Relaxed structures: InAs/In0.25Ga0.75As0.75Sb0.25 on InP(001)

Each layer is strained to the substrate's lattice, and an alloy is one quasirandom cell.

A superlattice of the two layers (As41Ga20In28Sb7), relaxed in r2SCAN:
96
Lattice="8.3226 0 0 0 8.3226 0 0 0 36.5217" pbc="T T T"
In 4.16 8.313 0.647
In 4.192 4.174 0.685
In 8.294 4.175 0.905
In 0.012 8.314 0.86
As 2.142 4.169 2.339
As 2.146 8.317 2.341
As 6.186 8.318 2.331
As 6.179 4.17 2.394
In 2.113 2.083 3.921
In 6.212 2.065 3.936
In 2.113 6.242 3.932
In 6.212 6.262 3.948
As 0.005 2.078 5.48
As 4.158 2.078 5.543
As 0.005 6.247 5.488
As 4.158 6.248 5.551
In 0.002 0.003 7.079
In 4.158 0.003 7.122
In -0.001 4.161 7.073
In 4.161 4.161 7.116
As 2.068 0.002 8.679
As 6.252 0.001 8.68
As 2.069 4.162 8.677
As 6.253 4.162 8.678
In 2.077 2.08 10.258
In 6.243 2.082 10.263
In 2.076 6.245 10.259
In 6.243 6.243 10.263
As 0.002 2.076 11.839
As 4.156 2.078 11.842
As 0.001 6.248 11.842
As 4.156 6.245 11.844
In 4.16 0.002 13.435
In 8.319 0.002 13.427
In 0.014 4.16 13.407
In 4.143 4.16 13.424
As 2.072 0.003 15.014
As 6.246 0.002 15.016
As 2.068 4.159 15.021
As 6.25 4.158 14.964
In 2.063 2.075 16.607
In 6.255 2.107 16.571
In 2.061 6.247 16.597
In 6.257 6.213 16.559
As 4.177 6.218 18.135
As 4.176 2.102 18.155
As 8.302 2.084 18.217
As 8.301 6.235 18.202
Ga 4.246 8.311 19.443
Ga 4.155 4.171 19.534
Ga 8.32 4.168 19.584
Ga 8.225 8.313 19.566
As 6.213 4.173 20.915
As 2.1 4.175 20.956
Sb 2.136 8.305 20.969
As 6.173 8.307 20.962
Ga 6.144 2.113 22.287
Ga 6.149 6.202 22.347
Ga 2.181 2.178 22.393
Ga 2.176 6.139 22.457
Sb 8.29 2.053 23.786
As 4.195 2.2 23.795
As 4.196 6.103 23.873
Sb 8.288 6.286 23.885
In 4.236 0.023 25.27
Ga 8.21 0.055 25.434
Ga 4.194 4.108 25.38
In 0.002 4.122 25.578
Sb 2.013 0.081 26.92
As 6.28 0.102 26.925
As 2.232 4.062 26.942
As 6.112 4.064 26.933
Ga 6.224 2.101 28.399
In 6.229 6.232 28.393
Ga 2.109 2.156 28.493
In 2.1 6.153 28.509
As 4.199 2.091 29.848
As 8.294 2.135 29.838
As 4.205 6.231 30.021
As 8.285 6.201 30.017
Ga 4.242 0.042 31.245
Ga 8.232 0.045 31.25
Ga 4.194 4.122 31.309
Ga 8.293 4.125 31.369
Sb 2.095 0.029 32.715
As 6.216 0.028 32.7
As 2.119 4.134 32.695
As 6.208 4.135 32.739
Ga 6.161 2.079 34.126
Ga 2.174 6.139 34.14
Ga 6.163 6.245 34.078
Ga 2.175 2.185 34.197
As 4.185 2.1 35.596
Sb 8.311 2.106 35.629
As 4.183 6.227 35.553
Sb 8.314 6.221 35.589
